Relaxed surfaces of Mg2CdS3 (Cmc21)

Miller indices refer to the conventional cell with roughly a = 12.2 Å, b = 7.0 Å, c = 6.6 Å. A slab's termination, or an adsorbate's site, needn't be the most stable one. Unless it was free, the lattice is the bulk crystal's, which may come from another functional.

A (110) slab (4 Cd, 8 Mg and 12 S atoms), relaxed in r2SCAN:
24
Lattice="6.5708 0 0 0 7.0441 0 0 0 24.5528" pbc="T T F"
S 2.455 0.41 7.091
S 5.848 3.011 7.126
Mg 0.194 0.878 7.579
Cd 3.502 2.553 7.648
Mg 3.222 6.409 9.13
Mg 6.513 4.134 9.154
S 5.693 6.452 9.176
S 2.405 4.108 9.314
S 2.5 0.607 11.156
S 5.684 3.022 11.212
Cd 6.507 0.604 11.293
Mg 3.226 2.948 11.313
Mg 6.511 4.096 13.24
S 2.398 4.022 13.341
Cd 3.222 6.44 13.26
S 5.785 6.437 13.397
S 5.691 2.936 15.239
S 2.408 0.592 15.377
Mg 6.508 0.635 15.423
Mg 3.228 2.91 15.398
Cd 0.217 4.491 16.905
Mg 3.479 6.167 16.974
S 2.562 4.034 17.427
S 5.74 6.634 17.461

A (100) slab (4 Cd, 8 Mg and 12 S atoms), relaxed in r2SCAN with the first 8 atoms held:
24
Lattice="6.5708 0 0 0 7.0441 0 0 0 24.5311" pbc="T T F"
S 2.452 1.134 11.192
Mg 6.569 1.168 11.241
Mg 3.284 5.876 11.241
S 5.737 5.91 11.192
Cd 3.279 2.323 13.29
S 5.837 2.281 13.29
Cd 6.564 4.722 13.29
S 2.551 4.763 13.29
S 2.607 1.36 7.083
S 5.893 5.684 7.083
Cd 0.277 0.835 7.608
Cd 3.562 6.209 7.608
Mg 3.266 2.367 9.188
Mg 6.551 4.677 9.188
S 5.733 2.365 9.284
S 2.448 4.679 9.284
S 2.434 1.15 15.387
Mg 6.532 1.169 15.396
Mg 3.247 5.875 15.396
S 5.72 5.894 15.387
Mg 3.48 2.653 16.964
Mg 0.194 4.391 16.964
S 5.771 2.295 17.388
S 2.486 4.749 17.388

A (310) slab (6 Cd, 12 Mg and 18 S atoms), relaxed in r2SCAN:
36
Lattice="6.5708 0 0 0 12.2007 0 0 0 22.67" pbc="T T F"
S 2.484 2.982 7.044
S 2.603 7.18 7.019
S 2.485 11.178 7.156
Mg 0.256 3.029 7.713
Mg 0.239 11.197 7.747
Cd 0.321 7.143 7.787
Mg 3.201 1.007 8.232
Cd 3.182 5.063 8.233
Mg 3.207 9.169 8.263
S 5.688 1.023 8.392
S 5.767 5.032 8.507
S 5.681 9.213 8.508
S 2.465 1.074 10.631
S 2.363 9.078 10.626
S 2.372 5.084 10.737
Cd 6.481 1.044 10.865
Mg 6.489 5.09 10.871
Mg 6.483 9.132 10.851
Mg 3.197 3.069 11.819
Mg 3.204 7.111 11.799
Cd 3.196 11.157 11.805
S 5.658 7.117 11.933
S 5.648 3.122 12.044
S 5.75 11.126 12.039
S 2.396 2.988 14.162
S 2.481 7.169 14.163
S 2.403 11.178 14.278
Mg 6.492 3.031 14.407
Cd 6.467 7.137 14.437
Mg 6.487 11.193 14.438
Mg 3.524 1.004 14.923
Cd 3.606 5.057 14.883
Mg 3.541 9.172 14.957
S 5.77 1.023 15.514
S 5.769 9.219 15.626
S 5.888 5.02 15.651

A (010) slab (6 Cd, 12 Mg and 18 S atoms), relaxed in r2SCAN:
36
Lattice="6.5708 0 0 0 12.2007 0 0 0 22.6777" pbc="T T F"
S 5.768 2.111 7.044
S 5.768 10.089 7.044
S 5.896 6.1 7.13
Mg 3.542 2.045 7.721
Mg 3.542 10.156 7.721
Cd 3.601 6.1 7.843
Cd 6.452 0 8.191
Mg 6.497 4.057 8.267
Mg 6.497 8.143 8.267
S 2.483 0 8.398
S 2.399 4.009 8.515
S 2.399 8.192 8.515
S 5.646 4.009 10.629
S 5.646 8.192 10.629
S 5.757 0 10.733
Cd 3.202 0 10.887
Mg 3.195 4.049 10.861
Mg 3.195 8.152 10.861
Mg 6.48 2.052 11.816
Cd 6.488 6.1 11.791
Mg 6.48 10.149 11.816
S 2.471 6.1 11.944
S 2.361 2.092 12.049
S 2.361 10.109 12.049
S 5.684 2.092 14.163
S 5.684 10.109 14.163
S 5.768 6.1 14.28
Mg 3.211 2.043 14.411
Mg 3.211 10.158 14.411
Cd 3.166 6.1 14.486
Cd 0.315 0 14.835
Mg 0.256 4.056 14.957
Mg 0.256 8.145 14.957
S 2.61 0 15.548
S 2.483 3.989 15.634
S 2.483 8.212 15.634

A (100) slab (8 Cd, 16 Mg and 24 S atoms), relaxed in r2SCAN:
48
Lattice="6.5708 0 0 0 14.0881 0 0 0 26.5807" pbc="T T F"
S 2.588 1.366 7.092
S 5.874 12.722 7.092
Cd 0.284 0.799 7.644
Cd 3.569 13.289 7.644
Mg 3.199 2.481 9.166
S 2.461 4.765 9.169
S 5.747 9.323 9.169
Mg 6.485 11.608 9.166
S 5.688 2.354 9.286
S 2.403 11.735 9.286
Mg 0.19 4.481 9.612
Mg 3.475 9.608 9.612
S 2.386 1.176 11.159
Mg 3.219 5.837 11.17
S 5.685 5.918 11.198
S 2.4 8.17 11.198
Mg 6.505 8.251 11.17
S 5.672 12.912 11.159
Mg 6.493 1.126 11.274
Mg 3.208 12.962 11.274
Cd 3.186 2.345 13.29
S 5.761 2.292 13.29
Cd 6.517 4.746 13.29
S 2.5 4.793 13.29
Cd 3.232 9.342 13.29
S 5.786 9.295 13.29
Cd 6.471 11.743 13.29
S 2.475 11.796 13.29
Mg 6.493 1.126 15.307
Mg 3.208 12.962 15.307
S 2.386 1.176 15.421
Mg 3.219 5.837 15.41
S 5.685 5.918 15.383
S 2.4 8.17 15.383
Mg 6.505 8.251 15.41
S 5.672 12.912 15.421
Mg 0.19 4.481 16.969
Mg 3.475 9.608 16.969
S 5.688 2.354 17.295
S 2.403 11.735 17.295
Mg 3.199 2.481 17.414
S 2.461 4.765 17.412
S 5.747 9.323 17.412
Mg 6.485 11.608 17.414
Cd 0.284 0.799 18.936
Cd 3.569 13.289 18.936
S 2.588 1.366 19.489
S 5.874 12.722 19.489
